Relaxed structures: MoPd8

Biaxial strain was applied to MoPd8 in the (001) plane. Positive strain is tensile. The atoms and the rest of the lattice relaxed, so that the only stress is the imposed one.

MoPd8 (I4/mmm), relaxed in PBEsol:
{"group": "I4/mmm", "cell": {"a": 8.21, "c": 3.88}, "sites": [["Mo", "2a", 0, 0, 0], ["Pd", "8h", 0.1625, 0.1625, 0.5], ["Pd", "8i", 0, 0.3288, 0]]}

MoPd8 (I4/mmm), relaxed in HSE06:
{"group": "I4/mmm", "cell": {"a": 8.231, "c": 3.93}, "sites": [["Mo", "2a", 0, 0, 0], ["Pd", "8h", 0.1617, 0.1617, 0.5], ["Pd", "8i", 0, 0.3266, 0]]}

MoPd8 (I4/mmm), -1.5% biaxial strain in the (001) plane, relaxed in r2SCAN:
{"group": "I4/mmm", "cell": {"a": 8.139, "c": 3.997}, "sites": [["Mo", "2a", 0, 0, 0], ["Pd", "8h", 0.163, 0.163, 0.5], ["Pd", "8i", 0, 0.3276, 0]]}

MoPd8 (I4/mmm), -1.5% biaxial strain in the (001) plane, relaxed in PBEsol:
{"group": "I4/mmm", "cell": {"a": 8.087, "c": 3.956}, "sites": [["Mo", "2a", 0, 0, 0], ["Pd", "8h", 0.1632, 0.1632, 0.5], ["Pd", "8i", 0, 0.3284, 0]]}

MoPd8 (I4/mmm), -1.5% biaxial strain in the (001) plane, relaxed in HSE06:
{"group": "I4/mmm", "cell": {"a": 8.108, "c": 4.003}, "sites": [["Mo", "2a", 0, 0, 0], ["Pd", "8h", 0.1626, 0.1626, 0.5], ["Pd", "8i", 0, 0.326, 0]]}

MoPd8 (I4/mmm), -0.75% biaxial strain in the (001) plane, relaxed in r2SCAN:
{"group": "I4/mmm", "cell": {"a": 8.201, "c": 3.958}, "sites": [["Mo", "2a", 0, 0, 0], ["Pd", "8h", 0.1626, 0.1626, 0.5], ["Pd", "8i", 0, 0.3278, 0]]}

MoPd8 (I4/mmm), -0.75% biaxial strain in the (001) plane, relaxed in PBEsol:
{"group": "I4/mmm", "cell": {"a": 8.149, "c": 3.918}, "sites": [["Mo", "2a", 0, 0, 0], ["Pd", "8h", 0.1628, 0.1628, 0.5], ["Pd", "8i", 0, 0.3286, 0]]}

MoPd8 (I4/mmm), -0.75% biaxial strain in the (001) plane, relaxed in HSE06:
{"group": "I4/mmm", "cell": {"a": 8.169, "c": 3.966}, "sites": [["Mo", "2a", 0, 0, 0], ["Pd", "8h", 0.1622, 0.1622, 0.5], ["Pd", "8i", 0, 0.3263, 0]]}

MoPd8 (I4/mmm), +0.75% biaxial strain in the (001) plane, relaxed in r2SCAN:
{"group": "I4/mmm", "cell": {"a": 8.325, "c": 3.879}, "sites": [["Mo", "2a", 0, 0, 0], ["Pd", "8h", 0.1618, 0.1618, 0.5], ["Pd", "8i", 0, 0.3284, 0]]}

MoPd8 (I4/mmm), +0.75% biaxial strain in the (001) plane, relaxed in PBEsol:
{"group": "I4/mmm", "cell": {"a": 8.272, "c": 3.842}, "sites": [["Mo", "2a", 0, 0, 0], ["Pd", "8h", 0.1621, 0.1621, 0.5], ["Pd", "8i", 0, 0.3291, 0]]}

MoPd8 (I4/mmm), +0.75% biaxial strain in the (001) plane, relaxed in HSE06:
{"group": "I4/mmm", "cell": {"a": 8.293, "c": 3.891}, "sites": [["Mo", "2a", 0, 0, 0], ["Pd", "8h", 0.1613, 0.1613, 0.5], ["Pd", "8i", 0, 0.3269, 0]]}

MoPd8 (I4/mmm), +1.5% biaxial strain in the (001) plane, relaxed in r2SCAN:
{"group": "I4/mmm", "cell": {"a": 8.387, "c": 3.841}, "sites": [["Mo", "2a", 0, 0, 0], ["Pd", "8h", 0.1614, 0.1614, 0.5], ["Pd", "8i", 0, 0.3287, 0]]}

MoPd8 (I4/mmm), +1.5% biaxial strain in the (001) plane, relaxed in PBEsol:
{"group": "I4/mmm", "cell": {"a": 8.333, "c": 3.804}, "sites": [["Mo", "2a", 0, 0, 0], ["Pd", "8h", 0.1617, 0.1617, 0.5], ["Pd", "8i", 0, 0.3293, 0]]}

MoPd8 (I4/mmm), +1.5% biaxial strain in the (001) plane, relaxed in HSE06:
{"group": "I4/mmm", "cell": {"a": 8.355, "c": 3.852}, "sites": [["Mo", "2a", 0, 0, 0], ["Pd", "8h", 0.1608, 0.1608, 0.5], ["Pd", "8i", 0, 0.3273, 0]]}

MoPd8 (I4/mmm), +1.5% biaxial strain in the (001) plane, other dimensions held, relaxed in r2SCAN:
{"group": "I4/mmm", "cell": {"a": 8.387, "c": 3.918}, "sites": [["Mo", "2a", 0, 0, 0], ["Pd", "8h", 0.1613, 0.1613, 0.5], ["Pd", "8i", 0, 0.3276, 0]]}

MoPd8 (I4/mmm), +1.5% biaxial strain in the (001) plane, other dimensions held, relaxed in PBEsol:
{"group": "I4/mmm", "cell": {"a": 8.333, "c": 3.88}, "sites": [["Mo", "2a", 0, 0, 0], ["Pd", "8h", 0.1617, 0.1617, 0.5], ["Pd", "8i", 0, 0.3285, 0]]}

MoPd8 (I4/mmm), +1.5% biaxial strain in the (001) plane, other dimensions held, relaxed in HSE06:
{"group": "I4/mmm", "cell": {"a": 8.355, "c": 3.93}, "sites": [["Mo", "2a", 0, 0, 0], ["Pd", "8h", 0.1608, 0.1608, 0.5], ["Pd", "8i", 0, 0.3259, 0]]}
